Relaxed surfaces of Be4SSe3 (P-43m)

Miller indices refer to the conventional cell with roughly a = 5.1 Å. A slab's termination, or an adsorbate's site, needn't be the most stable one. Unless it was free, the lattice is the bulk crystal's, which may come from another functional.

A (110) slab (12 Be, 3 S and 9 Se atoms), relaxed in r2SCAN with the first 8 atoms held:
24
Lattice="5.0888 0 0 0 7.1966 0 0 0 22.9448" pbc="T T F"
S 0 0 10.548
Be 3.851 1.75 10.548
Se 0 3.598 10.548
Be 3.851 5.446 10.548
Be 1.238 0 12.298
Se 2.544 1.799 12.347
Se 2.544 5.397 12.347
Be 1.238 3.598 12.396
Se 0.076 0 6.803
S 0.034 3.598 6.952
Be 4.176 1.841 7.34
Be 4.176 5.355 7.34
Be 1.203 0 8.732
Se 2.529 1.789 8.737
Be 1.238 3.598 8.669
Se 2.529 5.408 8.737
Se 5.073 0 14.148
S 5.07 3.598 14.13
Be 3.826 1.856 14.219
Be 3.826 5.341 14.219
Be 1.634 0 15.534
Be 1.522 3.598 15.487
Se 2.596 1.834 16.081
Se 2.596 5.363 16.081

A (210) slab (40 Be, 10 S and 30 Se atoms), relaxed in r2SCAN:
80
Lattice="10.1775 0 0 0 11.3788 0 0 0 25.2788" pbc="T T F"
S 0.002 0.01 6.896
Se 2.676 5.533 6.928
Be 9.35 1.461 7.817
Se 5.184 3.518 7.92
Be 4.524 5.524 7.933
Be 1.661 7.146 7.93
Se 2.571 9.078 7.912
Se 7.642 9.107 7.866
Se 0.013 3.442 7.997
Be 3.033 3.751 8.329
Be 1.204 10.882 8.381
Be 5.97 8.506 8.9
Be 6.789 10.716 8.941
Be 9.221 4.991 9.016
Se 2.522 1.287 9.082
Se 7.626 1.235 9.225
S 10.162 6.823 9.183
S 5 6.874 9.393
Be 3.589 8.501 9.72
Be 8.912 8.551 9.687
Be 6.209 2.91 9.755
Be 1.086 2.762 9.875
Se 5.081 10.226 10.276
Se 10.159 10.262 10.324
Se 2.44 4.47 10.404
Se 7.58 4.58 10.361
Be 3.687 0.81 10.833
Be 1.193 6.254 10.876
Be 8.898 0.585 10.991
Be 6.32 6.288 10.975
S 5.054 2.284 11.464
Se 2.443 7.978 11.516
Se 7.632 7.991 11.479
S 10.077 2.254 11.566
Be 3.814 3.906 12.03
Be 8.872 3.925 12.083
Be 6.29 9.649 12.133
Be 1.136 9.68 12.104
Se 2.498 0.017 12.581
Se 10.119 5.696 12.623
Se 5.03 5.683 12.656
Se 7.587 11.362 12.698
Be 1.202 1.73 13.146
Be 6.224 1.698 13.175
Be 3.783 7.453 13.196
Be 8.903 7.473 13.249
S 4.988 9.125 13.712
Se 2.543 3.388 13.8
Se 7.532 3.401 13.763
S 10.143 9.095 13.815
Be 1.232 5.091 14.303
Be 3.809 10.794 14.288
Be 6.282 5.125 14.403
Be 8.776 10.569 14.446
Se 2.491 6.799 14.918
Se 7.529 6.909 14.875
Se 5.07 1.117 14.955
Se 10.17 1.153 15.003
Be 6.175 8.616 15.404
Be 1.121 8.469 15.524
Be 3.824 2.828 15.591
Be 8.678 2.878 15.559
S 10.089 4.505 15.886
S 5.074 4.556 16.096
Se 2.537 10.144 16.054
Se 7.611 10.092 16.196
Be 1.7 0.663 16.337
Be 4.132 6.388 16.263
Be 0.881 2.873 16.379
Be 6.293 0.497 16.898
Be 8.122 7.628 16.949
Be 6.749 4.233 17.349
Be 9.613 5.854 17.346
Se 5.102 7.936 17.282
Se 2.553 2.271 17.413
Se 7.659 2.3 17.367
Se 0.095 7.861 17.358
Be 4.261 9.918 17.462
Se 7.764 5.846 18.351
S 5.091 11.369 18.383

A (331) slab (36 Be, 9 S and 27 Se atoms), relaxed in r2SCAN with the first 24 atoms held:
72
Lattice="7.1966 0 0 3.5983 15.6847 0 0 0 23.5871" pbc="T T F"
Be 1.848 7.876 10.516
Be 5.348 7.876 10.516
Be 3.598 15.64 10.548
Be 7.197 15.662 10.452
Se 1.799 1.238 10.8
Se 5.397 1.238 10.8
S 3.598 9.081 10.8
Se 7.197 9.081 10.8
Be 3.598 4.931 11.62
Be 7.197 4.908 11.715
Be 5.348 12.829 11.683
Be 9.045 12.829 11.683
Se 1.799 6.191 11.967
Se 5.397 6.191 11.967
S 3.598 14.034 11.967
Se 7.197 14.034 11.967
Be 3.598 9.884 12.787
Be 1.75 2.097 12.851
Be 5.446 2.097 12.851
Be 7.197 9.861 12.883
Se 3.598 3.302 13.135
S 7.197 3.302 13.135
Se 5.397 11.144 13.135
Se 8.996 11.144 13.135
Se 1.833 2.134 7.119
Se 5.363 2.134 7.119
Se 3.598 9.99 7.129
S 7.197 9.907 7.261
Be 7.197 1.112 7.439
Be 5.437 8.94 7.428
Be 8.956 8.94 7.428
Be 3.598 0.997 7.464
Se 1.819 6.944 8.273
Se 5.378 6.944 8.273
Se 3.598 14.804 8.268
S 7.197 14.818 8.355
Be 3.598 5.801 8.635
Be 7.197 5.904 8.642
Be 5.452 13.767 8.588
Be 8.941 13.767 8.588
Be 1.857 2.86 9.28
Be 5.34 2.86 9.28
Be 3.598 10.621 9.324
Be 7.197 10.666 9.259
S 3.598 4.059 9.589
Se 7.197 4.052 9.595
Se 5.395 11.92 9.572
Se 8.998 11.92 9.572
Be 3.598 14.806 14.137
Be 1.746 7.031 14.194
Be 5.451 7.031 14.194
Be 7.197 14.791 14.209
Se 1.795 0.409 14.295
Se 5.402 0.409 14.295
Se 3.598 8.261 14.274
S 7.197 8.259 14.259
Be 7.197 4.225 15.34
Be 3.598 4.251 15.391
Be 5.449 12.121 15.393
Be 8.944 12.121 15.393
S 7.197 13.229 15.479
Se 1.781 5.446 15.616
Se 5.415 5.446 15.616
Se 3.598 13.282 15.618
Be 1.839 1.745 16.039
Be 5.357 1.745 16.039
Be 7.197 9.483 15.952
Be 3.598 9.586 16.016
S 3.598 2.543 16.622
Se 7.197 2.531 16.8
Se 5.431 10.35 16.77
Se 8.962 10.35 16.77

A (211) slab (20 Be, 5 S and 15 Se atoms), relaxed in r2SCAN with the first 12 atoms held:
40
Lattice="7.1966 0 0 0 8.814 0 0 0 24.3157" pbc="T T F"
Se 1.799 2.938 11.105
Se 5.397 2.938 11.105
Be 1.75 5.162 11.133
Be 5.446 5.162 11.133
S 0 5.876 12.144
Se 3.598 5.876 12.144
Be 0 8.02 12.144
Be 3.598 8.1 12.087
Se 1.799 0 13.182
Se 5.397 0 13.182
Be 1.848 2.224 13.211
Be 5.348 2.224 13.211
Se 1.764 8.778 6.82
Be 1.731 1.943 7.467
Se 3.686 2.805 7.868
S 7.182 2.88 8.01
Be 0.073 4.796 8.417
Be 3.561 4.8 8.44
Be 1.849 8.176 8.808
Se 5.407 5.874 8.921
Se 1.809 5.899 8.998
Be 5.323 8 9.437
Be 3.613 2.149 9.978
Be 7.184 2.226 9.977
Se 0.011 8.797 10.045
S 3.571 8.807 10.062
Be 7.128 5.361 14.141
S 3.606 2.945 14.223
Se 0.015 2.954 14.32
Be 3.696 5.102 14.257
Se 1.827 5.92 15.198
Be 5.419 8.068 15.33
Se 5.43 5.817 15.394
Be 1.761 8.182 15.41
Be 3.187 2.002 16.02
Be 1.009 4.22 16.07
Be 0.376 1.746 16.191
S 7.168 8.67 16.339
Se 3.629 8.813 16.457
Se 1.714 2.844 17.457

A (110) slab (24 Be, 6 S and 18 Se atoms), relaxed in r2SCAN:
48
Lattice="7.1966 0 0 0 10.1775 0 0 0 24.7929" pbc="T T F"
Se 1.834 7.639 6.843
Se 5.363 7.639 6.843
Be 0 8.523 7.402
Be 3.598 8.631 7.463
Se 0 5.049 8.647
Se 0 0.107 8.712
Be 1.847 6.255 8.665
Be 5.349 6.255 8.665
S 3.598 0.07 8.806
S 3.598 5.14 8.76
Be 1.857 1.072 9.205
Be 5.34 1.072 9.205
Be 3.598 4.009 10.442
Be 0 4.009 10.521
Se 1.8 2.652 10.605
Se 5.396 2.652 10.605
Se 1.781 7.695 10.557
Se 5.415 7.695 10.557
Be 3.598 8.923 10.674
Be 0 8.979 10.738
S 0 0.086 12.421
Se 3.598 0.082 12.421
Be 1.745 1.327 12.436
Be 5.452 1.327 12.436
S 0 5.174 12.372
Se 3.598 5.171 12.372
Be 1.745 6.415 12.357
Be 5.452 6.415 12.357
Be 3.598 3.835 14.119
Be 0 3.891 14.055
Se 1.781 2.606 14.235
Se 5.415 2.606 14.235
Se 1.8 7.741 14.188
Se 5.396 7.741 14.188
Be 0 9.097 14.271
Be 3.598 9.098 14.351
Be 1.857 6.161 15.588
Be 5.34 6.161 15.588
S 3.598 0.051 16.033
S 3.598 5.158 15.987
Be 1.847 1.167 16.128
Be 5.349 1.167 16.128
Se 0 5.196 16.081
Se 0 10.137 16.146
Be 3.598 3.542 17.33
Be 0 3.434 17.391
Se 1.834 2.55 17.95
Se 5.363 2.55 17.95
